Relaxed point defects in SbCu3S4 (I-42m)

Each is one defect in a periodic cell, named by the atoms that it adds and removes. Nearby atoms may have rearranged, and its site needn't be the most stable one. Unless it was free, the lattice is the bulk crystal's, which may come from another functional.

One S vacancy (Cu18S23Sb6, charge +2), relaxed in r2SCAN+rVV10:
47
Lattice="2.6743 -8.0229 -5.346 2.6743 8.0229 -5.346 8.0229 -2.6743 5.346" pbc="T T T"
Cu 5.305 -2.68 -8.092
Cu 8.337 -0.299 -7.717
Cu 5.037 2.979 -7.731
S 4.022 -4.096 -6.809
S 6.578 -1.298 -6.795
S 4.053 1.23 -6.788
Cu 5.672 -5.041 -5.689
Sb 8.045 -2.658 -5.372
Cu 10.693 -0.062 -5.406
Cu 5.346 -0.009 -5.368
Cu 5.269 5.322 -5.38
Sb 2.898 -7.811 -5.093
S 6.627 -4.043 -3.951
S 12.006 -4.042 -4.037
S 4.065 -1.26 -3.952
S 6.582 1.266 -3.951
S 9.437 -1.243 -3.939
S 4.076 4.065 -3.93
Cu 10.708 -2.692 -2.769
Cu 8.078 -5.321 -2.743
Cu 5.339 -2.629 -2.707
Cu 2.585 -0.1 -2.684
Cu 8.002 -0.001 -2.709
Cu 5.304 2.649 -2.66
Cu 10.644 2.687 -2.652
Cu 8.049 5.313 -2.641
S 6.804 -6.704 -1.457
S 3.978 -3.922 -1.433
S 9.325 -3.936 -1.424
S 6.746 -1.393 -1.408
S 3.914 1.311 -1.435
S 9.279 1.371 -1.416
S 6.73 3.915 -1.422
S 9.354 -9.401 -1.345
S 1.292 -1.366 -1.339
Sb 5.35 -5.359 -0.007
Sb 10.691 -5.355 -0.008
Cu 8.023 -2.691 -0.011
Sb 5.351 -0.021 0.034
Sb 10.681 -0.029 -0.002
Cu 8.037 2.667 -0.022
S 9.228 -6.738 1.373
S 6.754 -3.94 1.407
S 3.931 -1.49 1.382
S 9.278 -1.429 1.418
S 6.787 1.397 1.411
Cu 7.957 -0.098 2.661

One Cu vacancy (Cu17S24Sb6, charge -1), relaxed in r2SCAN+rVV10:
47
Lattice="2.6743 -8.0229 -5.346 2.6743 8.0229 -5.346 8.0229 -2.6743 5.346" pbc="T T T"
Cu 5.353 -2.655 -7.993
S 4.133 1.339 -6.806
S 4.063 -4.047 -6.727
S 6.641 -1.275 -6.734
Sb 2.735 2.626 -5.38
Sb 2.732 -8.02 -5.322
Cu 5.32 -5.411 -5.296
Sb 8.035 -2.686 -5.333
Cu 5.313 0.039 -5.344
S 3.992 -6.602 -3.891
S 11.978 -4.058 -3.947
S 6.578 -4.049 -3.938
S 4.08 -1.274 -3.949
S 9.444 -1.265 -3.939
S 6.643 1.279 -3.947
S 4.053 4.09 -3.943
Cu 5.317 -8.008 -2.717
Cu 8 -5.352 -2.715
Cu 2.652 -0.004 -2.714
Cu 8.057 0.01 -2.658
Cu 5.318 2.671 -2.705
Cu 5.28 -2.679 -2.606
Cu 10.729 -2.639 -2.64
S 9.321 -9.313 -1.382
S 6.741 -6.76 -1.416
S 3.922 -4.048 -1.436
S 9.294 -3.952 -1.439
S 1.395 -1.42 -1.422
S 6.732 -1.384 -1.418
S 3.921 1.402 -1.42
S 9.332 1.388 -1.388
S 6.741 3.933 -1.429
Cu 8.058 -7.98 0.019
Sb 5.342 -5.33 -0.031
Sb 10.655 -5.35 0.025
Cu 2.711 -2.719 -0.015
Cu 8.035 -2.691 -0.008
Sb 5.328 0.009 -0.002
Cu 8.023 2.681 0.003
S 9.365 -6.766 1.427
S 6.749 -3.946 1.405
S 3.942 -1.414 1.41
S 9.274 -1.372 1.393
S 6.757 1.398 1.408
Cu 8.029 -5.38 2.616
Cu 5.37 -2.671 2.697
Cu 8.027 0.02 2.708

One Sb vacancy (Cu18S24Sb5, charge -1), relaxed in r2SCAN+rVV10:
47
Lattice="2.6743 -8.0229 -5.346 2.6743 8.0229 -5.346 8.0229 -2.6743 5.346" pbc="T T T"
Cu 5.269 -2.654 -8.149
S 4.114 -4.056 -6.773
S 6.605 -1.281 -6.809
S 4.12 1.261 -6.834
Cu 5.373 0.009 -5.374
Cu 5.25 -5.444 -5.317
Sb 2.684 -2.657 -5.345
Sb 8.034 -2.634 -5.344
Sb 2.692 2.604 -5.349
S 4.016 -6.67 -4.006
S 6.584 -4.115 -3.988
S 12.069 -3.991 -4.049
S 6.635 1.291 -3.952
S 4.091 -1.222 -3.93
S 9.483 -1.234 -3.911
S 4.077 4.061 -3.937
Cu 5.297 -7.981 -2.785
Cu 2.745 -5.36 -2.78
Cu 10.777 -2.733 -2.78
Cu 8.003 -5.361 -2.706
Cu 5.341 -2.707 -2.705
Cu 5.33 2.686 -2.662
Cu 2.596 -0.09 -2.607
Cu 8.064 0.019 -2.647
S 6.781 -6.817 -1.455
S 3.886 -3.916 -1.411
S 9.299 -3.926 -1.443
S 6.758 -1.424 -1.431
S 3.956 1.375 -1.39
S 9.33 1.403 -1.37
S 6.754 3.927 -1.374
S 9.374 -9.366 -1.325
S 1.319 -1.331 -1.297
Cu 8.085 -8.092 -0.078
Cu 2.581 -2.62 -0.067
Sb 5.376 -5.333 -0.036
Cu 8.021 -2.697 0.019
Sb 5.347 -0.041 0.041
Cu 8.098 2.731 0.11
S 9.265 -6.735 1.408
S 3.915 -1.463 1.438
S 6.811 1.413 1.416
S 6.746 -3.952 1.456
S 9.256 -1.402 1.463
Cu 8.118 -5.284 2.743
Cu 5.394 -2.603 2.773
Cu 7.941 -0.025 2.771

One interstitial S atom (Cu18S25Sb6, charge -2), loosely relaxed in r2SCAN+rVV10:
49
Lattice="2.6743 -8.0229 -5.346 2.6743 8.0229 -5.346 8.0229 -2.6743 5.346" pbc="T T T"
Cu 5.418 -2.795 -8.045
Cu 8.059 -0.061 -7.98
S 4.128 1.203 -6.765
S 4.404 -4.303 -6.687
S 6.619 -1.329 -6.743
Sb 2.786 2.92 -5.57
Cu 5.179 -0.221 -5.375
Cu 10.68 -0.041 -5.362
Cu 5.405 5.248 -5.378
Cu 5.514 -5.616 -5.276
Sb 7.968 -2.684 -5.293
Sb 2.727 7.901 -5.319
Sb 8.005 2.589 -5.038
S 3.896 -1.562 -4.117
S 6.259 1.116 -3.987
S 4.115 -6.727 -3.915
S 6.593 -4.17 -3.935
S 9.384 -1.26 -3.928
S 4.231 3.993 -3.875
S 12.015 -4.069 -3.79
S 9.692 -6.313 -2.902
Cu 2.664 -5.419 -2.759
Cu 5.125 -2.884 -2.767
Cu 2.77 -0.101 -2.792
Cu 7.707 -0.126 -2.783
Cu 8.045 5.305 -2.654
Cu 10.636 -2.626 -2.631
Cu 5.356 2.58 -2.523
Cu 7.857 -5.119 -2.404
S 8.934 1.947 -2.415
S 6.484 -1.567 -1.529
S 1.504 -1.457 -1.438
S 4.029 1.149 -1.361
S 9.38 -9.37 -1.346
S 6.659 -6.724 -1.321
S 3.953 -4.17 -1.342
S 9.175 -3.683 -1.278
S 6.737 3.945 -1.258
S 8.152 1.094 -0.674
Sb 10.631 -5.531 -0.484
Cu 8.048 -2.234 -0.007
Sb 5.553 -0.031 0.207
Cu 7.642 2.839 0.611
S 9.367 -6.757 1.26
S 6.885 -3.666 1.281
S 9.567 -1.29 1.342
S 3.932 -1.492 1.415
Cu 8.242 -5.136 2.397
Cu 8.237 -0.165 2.741

One interstitial Cu atom (Cu19S24Sb6, charge +1), loosely relaxed in r2SCAN+rVV10:
49
Lattice="2.6743 -8.0229 -5.346 2.6743 8.0229 -5.346 8.0229 -2.6743 5.346" pbc="T T T"
Sb 5.434 -0.055 -10.609
Cu 5.36 -2.665 -7.971
Cu 8.045 0.011 -7.978
Cu 5.36 2.678 -7.997
S 4.057 -4.084 -6.766
S 6.65 -1.283 -6.734
S 4.075 1.278 -6.749
Cu 5.335 -5.354 -5.351
Cu 5.271 5.283 -5.38
Sb 2.675 -2.702 -5.338
Sb 8.033 -2.688 -5.335
Cu 5.347 -0.012 -5.344
Sb 2.673 2.67 -5.345
Sb 7.976 2.744 -5.266
S 6.62 -4.094 -3.966
S 4.061 -1.279 -3.96
S 4.107 -6.604 -3.895
S 11.975 -4.058 -3.877
S 9.446 -1.287 -3.948
S 6.588 1.283 -3.931
S 4.041 4.088 -3.916
Cu 8.035 -8.012 -2.791
Cu 8.042 -5.339 -2.686
Cu 5.327 -2.693 -2.728
Cu 2.655 0.01 -2.735
Cu 8.055 0.02 -2.737
Cu 5.302 2.69 -2.677
Cu 10.673 2.693 -2.661
Cu 8.003 5.377 -2.661
Cu 10.68 -2.661 -2.64
S 6.805 -1.453 -1.52
S 3.897 1.404 -1.453
S 9.313 -3.977 -1.399
S 3.953 -3.934 -1.411
S 1.417 -1.397 -1.432
S 9.297 1.387 -1.415
S 6.732 3.946 -1.414
S 9.359 -9.355 -1.338
S 6.722 -6.684 -1.328
Sb 5.37 -0.029 -0.194
Cu 8.05 -8.035 0.017
Cu 8.016 -2.686 -0.013
Cu 8.128 2.765 -0.044
S 3.914 -1.401 1.347
S 6.756 1.435 1.312
S 9.289 -6.742 1.43
S 6.761 -3.908 1.437
S 9.263 -1.379 1.378
Cu 7.983 0.029 2.655

One interstitial Sb atom (Cu18S24Sb7, charge +3), loosely relaxed in r2SCAN+rVV10:
49
Lattice="2.6743 -8.0229 -5.346 2.6743 8.0229 -5.346 8.0229 -2.6743 5.346" pbc="T T T"
Cu 5.34 -2.722 -8.048
Cu 7.978 0.02 -8
S 4.168 1.31 -6.929
S 4.028 -4.076 -6.81
S 6.615 -1.299 -6.773
Cu 5.29 -5.337 -5.407
Cu 5.358 0 -5.439
Sb 8.012 -2.629 -5.313
Sb 8.035 2.698 -5.308
Cu 10.599 0.044 -5.234
Sb 3.575 1.98 -4.63
S 4.124 -6.604 -3.964
S 6.615 -4.113 -4.003
S 11.999 -4.086 -3.951
S 4.054 -1.305 -3.999
S 6.599 1.246 -3.982
S 4.252 4.258 -3.892
S 9.331 -6.545 -3.838
S 9.383 -1.247 -3.838
Cu 2.746 -5.29 -2.766
Cu 5.273 -2.779 -2.822
Cu 10.724 -2.679 -2.718
Cu 5.415 2.71 -2.655
Cu 8.006 5.34 -2.69
Cu 7.956 -5.262 -2.596
Cu 2.681 -0.124 -2.598
Cu 7.957 0.018 -2.544
S 9.089 1.833 -1.824
S 6.555 -1.422 -1.532
S 6.721 -6.733 -1.387
S 3.971 -3.96 -1.42
S 9.296 -3.867 -1.418
S 3.925 1.389 -1.411
S 6.744 3.998 -1.36
S 9.12 -9.285 -1.279
S 1.42 -1.479 -1.322
Sb 10.644 -5.35 -0.052
Cu 8.032 -2.415 -0.129
Sb 10.679 -10.654 -0.005
Cu 2.779 -2.664 -0.028
Sb 5.307 0.016 0.031
Sb 9.033 0.188 -0.003
Cu 7.98 2.66 0.035
S 6.772 -3.789 1.29
S 9.275 -6.726 1.418
S 3.931 -1.355 1.445
S 8.868 -1.808 1.86
Cu 8.125 -5.156 2.539
Cu 7.859 -0.005 2.763

One interstitial Sb atom (Cu18S24Sb7, charge +2, atomic moments summing to 0.8 μB), loosely relaxed in r2SCAN+rVV10:
49
Lattice="2.6743 -8.0229 -5.346 2.6743 8.0229 -5.346 8.0229 -2.6743 5.346" pbc="T T T"
Cu 5.381 -2.722 -8.031
Cu 7.988 0.022 -8.008
S 4.123 1.326 -6.93
S 4.049 -4.083 -6.825
S 6.609 -1.269 -6.771
Cu 5.318 0.024 -5.457
Cu 5.296 -5.341 -5.407
Sb 8.005 -2.613 -5.323
Sb 8.03 2.695 -5.286
Cu 10.589 0.051 -5.234
Sb 3.484 1.981 -4.632
S 4.117 -6.606 -3.967
S 6.626 -4.119 -4.012
S 4.061 -1.322 -4.012
S 6.568 1.242 -3.993
S 12.028 -4.086 -3.944
S 4.258 4.213 -3.878
S 9.317 -6.51 -3.819
S 9.381 -1.252 -3.841
Cu 2.726 -5.298 -2.767
Cu 5.272 -2.799 -2.826
Cu 10.72 -2.691 -2.731
Cu 7.943 -5.24 -2.563
Cu 2.706 -0.139 -2.595
Cu 7.938 0.02 -2.581
Cu 5.438 2.7 -2.619
S 9.062 1.854 -1.837
S 6.56 -1.451 -1.55
S 6.712 -6.728 -1.38
S 3.972 -3.982 -1.424
S 9.311 -3.874 -1.412
S 3.944 1.378 -1.406
S 6.754 4.03 -1.352
S 9.144 -9.261 -1.276
S 1.441 -1.5 -1.301
Sb 10.662 -5.374 -0.057
Cu 8.042 -2.433 -0.126
Sb 10.699 -10.663 -0.021
Cu 2.794 -2.7 -0.007
Sb 5.333 0.013 0.026
Sb 8.952 0.194 -0.026
Cu 7.982 2.702 0.055
S 6.778 -3.775 1.306
S 9.273 -6.719 1.417
S 3.941 -1.351 1.435
S 8.886 -1.832 1.872
Cu 8.126 -5.155 2.549
Cu 5.351 -2.643 2.667
Cu 7.871 0.009 2.714

S in place of one Cu atom (Cu17S25Sb6, charge +3), loosely relaxed in r2SCAN+rVV10:
48
Lattice="2.6743 -8.0229 -5.346 2.6743 8.0229 -5.346 8.0229 -2.6743 5.346" pbc="T T T"
Sb 5.347 -0.025 -10.655
Cu 8.062 -0.043 -7.992
Cu 5.386 -2.736 -7.928
S 3.918 1.46 -7.064
S 4.059 -4.12 -6.728
S 6.741 -1.379 -6.731
S 4.816 0.449 -5.653
Cu 5.359 -5.407 -5.358
Sb 2.671 -2.706 -5.314
Sb 8.068 -2.75 -5.347
Cu 5.344 5.329 -5.343
S 9.423 -1.273 -3.958
S 4.131 -6.669 -3.911
S 6.648 -4.142 -3.945
S 12.031 -4.128 -3.867
S 6.682 1.357 -3.87
S 4.099 4.091 -3.906
S 3.99 -1.424 -3.776
Cu 2.794 -5.259 -2.787
Cu 10.613 -2.78 -2.793
Cu 5.408 -2.741 -2.671
Cu 2.654 -0.007 -2.663
Cu 8.055 0.014 -2.717
Cu 10.648 2.7 -2.677
Cu 8.021 5.332 -2.683
Cu 8.055 -5.365 -2.644
Cu 5.363 2.686 -2.634
S 9.318 -9.342 -1.397
S 6.757 -6.757 -1.395
S 3.982 -3.97 -1.371
S 9.332 -3.966 -1.379
S 1.376 -1.405 -1.391
S 6.773 -1.39 -1.439
S 3.98 1.359 -1.411
S 9.168 1.519 -1.407
S 6.823 3.903 -1.371
Cu 8.049 -8.052 -0.016
Sb 5.41 -5.349 0.032
Cu 8.042 -2.651 -0.022
Sb 5.386 -0.023 0.014
Sb 10.594 0.161 -0.01
Cu 7.997 2.689 0.13
S 9.245 -6.736 1.412
S 6.784 -3.886 1.391
S 3.965 -1.417 1.397
S 9.323 -1.398 1.379
S 6.763 1.373 1.477
Cu 8.04 -0.055 2.668

S in place of one Cu atom (Cu17S25Sb6, charge +1), relaxed in r2SCAN+rVV10:
48
Lattice="2.6743 -8.0229 -5.346 2.6743 8.0229 -5.346 8.0229 -2.6743 5.346" pbc="T T T"
Sb 5.343 0.025 -10.435
S 4.102 1.295 -8.095
Cu 5.278 -2.639 -8.01
Cu 7.996 0.038 -8.003
S 6.27 -0.935 -6.852
S 4.068 -4.034 -6.69
S 4.862 0.477 -6.405
Sb 7.999 -2.717 -5.61
Cu 5.563 -5.23 -5.418
Sb 2.756 -2.532 -5.287
Sb 2.84 2.463 -5.278
Cu 10.723 0.027 -5.248
Sb 8.041 2.652 -5.204
Cu 5.264 5.305 -5.214
S 4.349 -6.486 -4.024
S 11.846 -4.315 -4.03
S 9.302 -1.31 -4.023
S 6.748 -4.022 -3.916
S 6.656 1.262 -3.868
S 4.092 -1.254 -3.787
S 4.034 4.059 -3.779
Cu 10.434 -2.938 -2.994
Cu 3.011 -5.068 -2.906
Cu 8.023 -5.369 -2.596
Cu 5.381 -2.697 -2.644
Cu 2.605 -0.039 -2.613
Cu 8.053 -0.04 -2.64
Cu 5.408 2.666 -2.609
Cu 10.689 2.683 -2.535
Cu 8.043 5.27 -2.543
S 9.275 -3.902 -1.359
S 4.008 1.353 -1.4
S 6.731 -6.747 -1.324
S 3.987 -3.911 -1.268
S 6.753 -1.392 -1.341
S 9.415 1.246 -1.314
S 6.912 3.744 -1.291
S 9.309 -9.352 -1.25
S 1.362 -1.366 -1.233
Cu 8.003 2.313 0.038
Cu 8.046 -2.621 0.091
Sb 5.283 -0.095 0.109
S 9.327 -6.585 1.41
S 6.806 -3.935 1.489
S 6.698 1.306 1.541
S 3.897 -1.503 1.602
S 9.252 -1.347 1.551
Cu 7.979 -0.01 2.838

S in place of one Sb atom (Cu18S25Sb5, charge +1), loosely relaxed in r2SCAN+rVV10:
48
Lattice="2.6743 -8.0229 -5.346 2.6743 8.0229 -5.346 8.0229 -2.6743 5.346" pbc="T T T"
Cu 5.314 -2.637 -8.084
S 4.091 -4.073 -6.771
S 6.607 -1.273 -6.757
S 4.098 1.27 -6.776
Sb 2.678 2.646 -5.352
Cu 5.279 -5.404 -5.34
Sb 2.686 -2.666 -5.345
Sb 8.017 -2.685 -5.33
Cu 5.338 -0.023 -5.34
Cu 5.325 5.386 -5.314
S 11.948 -4.107 -3.982
S 4.121 -6.595 -3.909
S 6.576 -4.113 -3.948
S 9.464 -1.264 -3.937
S 4.061 -1.247 -3.897
S 6.591 1.285 -3.945
S 4.069 4.097 -3.941
Cu 5.318 -7.982 -2.68
Cu 2.715 -5.363 -2.726
Cu 8.02 -5.331 -2.664
Cu 5.328 -2.685 -2.677
Cu 10.757 -2.693 -2.735
Cu 2.649 0.03 -2.657
Cu 8.021 -0.009 -2.734
Cu 5.307 2.688 -2.687
Cu 10.646 2.686 -2.67
S 9.337 -9.309 -1.414
S 6.812 -6.789 -1.408
S 3.923 -3.938 -1.384
S 9.317 -3.924 -1.43
S 6.769 -1.422 -1.442
S 3.951 1.392 -1.39
S 9.276 1.38 -1.416
S 6.734 3.952 -1.425
S 1.299 -1.329 -1.333
S 0.097 -0.122 -0.123
Cu 8.101 -8.088 -0.022
Sb 5.365 -5.361 -0.017
Cu 8.028 -2.688 -0.01
Sb 5.375 -0.025 0.027
Cu 8.06 2.688 -0.011
S 9.281 -6.726 1.425
S 6.754 -3.908 1.41
S 3.912 -1.405 1.435
S 9.251 -1.395 1.41
S 6.778 1.451 1.406
Cu 5.377 -2.635 2.7
Cu 7.977 0.012 2.684

Cu in place of one S atom (Cu19S23Sb6, charge +1), loosely relaxed in r2SCAN+rVV10:
48
Lattice="2.6743 -8.0229 -5.346 2.6743 8.0229 -5.346 8.0229 -2.6743 5.346" pbc="T T T"
Cu 5.374 -2.526 -8.056
Cu 8.395 -0.138 -7.68
Cu 5.188 2.917 -7.733
S 4.045 -4.036 -6.964
S 6.716 -1.23 -6.765
S 4.092 1.209 -6.803
Cu 5.532 -5.179 -5.797
Cu 5.392 -0.003 -5.365
Sb 2.714 2.669 -5.38
Sb 8.046 2.691 -5.285
Sb 2.888 -7.817 -5.152
Sb 7.863 -2.807 -5.159
Cu 5.203 5.437 -5.235
S 12.021 -3.999 -4.073
S 4.105 -1.321 -4.017
S 9.46 -1.266 -4.008
S 6.628 1.284 -3.918
S 4.038 4.1 -3.87
Cu 4.384 -6.394 -3.721
S 5.883 -4.805 -3.665
Cu 7.921 -5.392 -2.773
Cu 10.694 -2.694 -2.76
Cu 2.616 -0.09 -2.805
Cu 5.239 -2.798 -2.714
Cu 8.05 -0.051 -2.723
Cu 5.397 2.76 -2.674
Cu 10.653 2.695 -2.62
S 3.966 1.329 -1.594
S 9.285 -3.997 -1.531
S 6.707 -1.468 -1.534
S 9.421 -9.327 -1.382
S 1.336 -1.32 -1.364
S 9.278 1.358 -1.408
S 6.722 4.075 -1.386
S 6.938 -6.734 -1.209
S 3.89 -3.854 -1.186
Sb 10.695 -5.388 -0.071
Cu 7.991 -2.735 -0.109
Sb 5.337 -0.032 -0.086
Cu 8.022 2.727 -0.066
Cu 8.186 -8.108 0.072
S 9.27 -1.428 1.288
S 6.707 1.434 1.305
S 6.778 -3.906 1.431
S 3.942 -1.363 1.428
S 9.327 -6.705 1.474
Cu 7.964 -0.028 2.516
Cu 5.378 -2.622 2.691

Cu in place of one S atom (Cu19S23Sb6, charge +3), loosely relaxed in r2SCAN+rVV10:
48
Lattice="2.6743 -8.0229 -5.346 2.6743 8.0229 -5.346 8.0229 -2.6743 5.346" pbc="T T T"
Cu 5.267 -2.674 -8.126
Cu 8.268 -0.235 -7.823
Cu 5.099 2.938 -7.804
S 6.546 -1.277 -6.853
S 4.022 -4.096 -6.806
S 4.044 1.23 -6.821
Cu 5.618 -5.078 -5.611
Sb 8.046 -2.618 -5.451
Cu 10.718 -0.097 -5.392
Cu 5.295 -0.027 -5.393
Cu 5.207 5.353 -5.318
Sb 8.021 2.624 -5.185
Sb 2.897 -7.806 -5.098
S 11.987 -4.033 -4.064
S 6.638 -4.033 -3.951
S 9.412 -1.233 -3.96
S 4.049 -1.281 -3.948
S 6.499 1.202 -3.91
S 4.053 4.038 -3.92
Cu 10.699 -2.678 -2.805
Cu 5.192 -5.468 -2.749
Cu 8.111 -5.325 -2.741
Cu 5.326 -2.626 -2.692
Cu 2.582 -0.105 -2.683
Cu 7.993 -0.002 -2.701
Cu 5.28 2.629 -2.633
Cu 10.649 2.674 -2.637
Cu 8.06 5.295 -2.63
S 6.762 -6.699 -1.492
S 9.367 -9.395 -1.362
S 3.989 -3.976 -1.402
S 9.327 -3.928 -1.439
S 6.742 -1.412 -1.402
S 3.882 1.302 -1.408
S 9.277 1.36 -1.418
S 6.725 3.903 -1.442
S 1.294 -1.367 -1.336
Sb 10.686 -5.352 -0.029
Cu 8.035 -2.691 -0.01
Sb 5.348 -0.032 0.023
Sb 10.68 -0.046 -0.017
Cu 8.028 2.655 -0.028
S 9.222 -6.739 1.351
S 6.797 -3.918 1.44
S 3.945 -1.512 1.373
S 9.285 -1.43 1.415
S 6.78 1.385 1.399
Cu 7.966 -0.087 2.649

Cu in place of one S atom (Cu19S23Sb6, charge -1), loosely relaxed in r2SCAN+rVV10:
48
Lattice="2.6743 -8.0229 -5.346 2.6743 8.0229 -5.346 8.0229 -2.6743 5.346" pbc="T T T"
Cu 5.384 -2.495 -7.974
Cu 8.402 -0.105 -7.662
Cu 5.253 2.922 -7.698
S 4.02 -3.989 -6.918
S 4.134 1.208 -6.82
S 6.759 -1.23 -6.716
Cu 5.521 -5.167 -5.804
Sb 2.757 2.656 -5.353
Cu 5.421 0.027 -5.332
Sb 8.065 2.691 -5.27
Cu 5.203 5.464 -5.182
Sb 2.905 -7.808 -5.141
Sb 7.89 -2.815 -5.131
S 12.055 -3.996 -4.054
S 4.114 -1.312 -3.999
S 9.458 -1.272 -4
S 6.652 1.304 -3.89
S 4.012 4.116 -3.837
Cu 4.404 -6.355 -3.725
S 5.893 -4.753 -3.671
Cu 7.935 -5.384 -2.826
Cu 2.612 -0.072 -2.827
Cu 5.28 -2.774 -2.67
Cu 10.704 -2.689 -2.749
Cu 8.087 -0.051 -2.683
Cu 5.39 2.77 -2.66
Cu 10.689 2.689 -2.599
S 9.244 -3.961 -1.55
S 3.943 1.346 -1.593
S 6.719 -1.451 -1.513
S 9.429 -9.312 -1.354
S 9.315 1.354 -1.373
S 6.745 4.077 -1.38
S 1.355 -1.308 -1.34
S 6.952 -6.704 -1.196
S 3.913 -3.826 -1.125
Sb 10.667 -5.314 -0.06
Cu 8.007 -2.726 -0.072
Sb 5.341 0.001 -0.093
Cu 8.042 2.744 -0.05
Cu 8.203 -8.078 0.104
S 9.259 -1.388 1.31
S 6.729 1.423 1.308
S 3.952 -1.319 1.448
S 9.379 -6.712 1.501
S 6.785 -3.908 1.453
Cu 7.977 0.014 2.572
Cu 5.388 -2.589 2.699

Cu in place of one S atom (Cu19S23Sb6, charge -3), loosely relaxed in r2SCAN+rVV10:
48
Lattice="2.6743 -8.0229 -5.346 2.6743 8.0229 -5.346 8.0229 -2.6743 5.346" pbc="T T T"
Cu 5.335 -2.475 -7.981
Cu 5.264 2.939 -7.71
Cu 8.404 -0.119 -7.617
S 4.236 1.149 -6.97
S 4.074 -4.063 -6.933
S 6.752 -1.239 -6.708
Cu 5.494 -5.216 -5.735
Cu 5.415 0.07 -5.32
Sb 2.799 2.542 -5.328
Sb 2.895 -7.832 -5.183
Cu 5.18 5.505 -5.17
Sb 7.884 -2.84 -5.117
S 12.036 -4.034 -4.111
S 9.479 -1.266 -4.065
S 4.049 -1.255 -4.036
S 6.623 1.315 -3.856
S 4.004 4.164 -3.836
Cu 4.358 -6.442 -3.692
S 5.83 -4.826 -3.602
Cu 7.902 -5.357 -2.766
Cu 5.144 -2.774 -2.772
Cu 10.689 -2.704 -2.81
Cu 2.57 -0.015 -2.789
Cu 8.083 -0.04 -2.725
Cu 5.328 2.79 -2.66
Cu 10.621 2.65 -2.62
S 6.828 -1.674 -1.767
S 9.233 -3.935 -1.584
S 3.945 1.333 -1.546
S 9.429 -9.336 -1.402
S 1.328 -1.347 -1.382
S 9.335 1.277 -1.365
S 6.742 4.055 -1.371
S 7.044 -6.781 -1.194
S 3.84 -3.731 -1.15
Sb 5.46 -0.099 -0.189
Sb 10.676 -5.331 -0.133
Cu 7.893 -2.76 -0.105
Cu 8.048 2.666 -0.079
Sb 5.344 -5.356 -0.023
Cu 8.302 -8.097 0.125
S 9.143 -1.454 1.299
S 6.679 1.463 1.31
S 6.712 -3.941 1.446
S 3.93 -1.27 1.421
S 9.386 -6.678 1.49
Cu 7.945 0.045 2.526
Cu 5.313 -2.579 2.689

Sb in place of one S atom (Cu18S23Sb7, charge -1), loosely relaxed in r2SCAN+rVV10:
48
Lattice="2.6743 -8.0229 -5.346 2.6743 8.0229 -5.346 8.0229 -2.6743 5.346" pbc="T T T"
Cu 5.349 -2.637 -8.064
Cu 8.204 -0.17 -7.82
Cu 5.21 2.937 -7.838
S 4.107 -4.097 -6.863
S 4.111 1.313 -6.756
S 6.653 -1.324 -6.708
Cu 5.424 -5.266 -5.499
Sb 2.725 -2.685 -5.359
Cu 5.37 -0.002 -5.374
Sb 8.08 -2.71 -5.264
Sb 8.007 2.667 -5.336
Cu 5.276 5.386 -5.349
S 11.914 -4.094 -3.978
S 6.591 -4.142 -3.945
S 4.11 -1.214 -3.945
S 9.514 -1.219 -3.921
S 6.576 1.245 -3.912
S 4.092 4.111 -3.936
Sb 4.217 -6.486 -3.704
Cu 8.052 -5.33 -2.66
Cu 5.355 -2.658 -2.747
Cu 10.735 -2.644 -2.658
Cu 2.648 -0.013 -2.707
Cu 8.032 -0.012 -2.725
Cu 10.621 2.647 -2.673
Cu 5.304 2.685 -2.695
Cu 7.984 5.318 -2.733
S 9.241 -9.313 -1.468
S 6.824 -1.474 -1.492
S 1.363 -1.44 -1.462
S 3.936 1.374 -1.46
S 6.855 -6.759 -1.37
S 9.327 -3.929 -1.426
S 3.958 -3.794 -1.376
S 9.262 1.365 -1.403
S 6.743 3.922 -1.426
Cu 8.096 -8.046 0.008
Cu 7.994 -2.718 -0.031
Sb 5.385 -0.049 -0.043
Cu 8.004 2.632 -0.017
Sb 10.658 -0.037 0.06
S 9.229 -6.738 1.406
S 6.77 -3.928 1.418
S 9.192 -1.471 1.423
S 3.894 -1.442 1.39
S 6.741 1.419 1.409
Cu 7.982 -0.002 2.642
Sb 7.99 -2.69 5.295

Sb in place of one Cu atom (Cu17S24Sb7, charge +4), loosely relaxed in r2SCAN+rVV10:
48
Lattice="2.6743 -8.0229 -5.346 2.6743 8.0229 -5.346 8.0229 -2.6743 5.346" pbc="T T T"
Cu 5.348 -2.656 -8.014
Cu 8.028 -0.052 -8.047
Sb 5.343 2.462 -7.975
S 4.052 -4.074 -6.798
S 6.615 -1.254 -6.75
S 3.697 0.996 -6.409
Cu 5.507 -5.232 -5.506
Sb 2.755 -2.568 -5.419
Sb 8.052 -2.634 -5.356
Cu 10.677 -0.013 -5.364
Cu 5.396 -0.046 -5.273
Sb 8.136 2.607 -5.277
Cu 5.321 5.372 -5.32
S 4.375 -6.776 -4.257
S 6.646 -4.05 -3.971
S 11.934 -4.085 -3.893
S 4.085 -1.265 -3.852
S 9.417 -1.219 -3.919
S 6.599 1.308 -3.931
S 4.099 4.115 -3.898
Cu 7.999 -5.384 -2.725
Cu 10.567 -2.742 -2.727
Cu 5.416 -2.636 -2.711
Cu 2.65 0.023 -2.68
Cu 7.995 0.034 -2.689
Cu 5.374 2.726 -2.671
Cu 10.641 2.694 -2.643
S 6.749 -6.783 -1.463
S 4.019 1.382 -1.482
S 9.295 -9.295 -1.387
S 9.208 -3.992 -1.42
S 1.42 -1.426 -1.446
S 6.782 -1.383 -1.405
S 9.268 1.412 -1.403
S 6.762 3.976 -1.399
S 4.107 -3.829 -1.297
Sb 10.659 5.254 -0.066
Cu 8.02 -2.676 0.004
Sb 5.363 -0.009 -0.007
Cu 8.009 2.686 0.011
Sb 10.567 0.07 0.145
S 9.205 -6.597 1.286
S 6.775 -3.909 1.437
S 3.986 -1.432 1.402
S 6.756 1.414 1.399
S 9.201 -1.405 1.48
Cu 5.377 -2.674 2.693
Cu 7.957 0.023 2.682
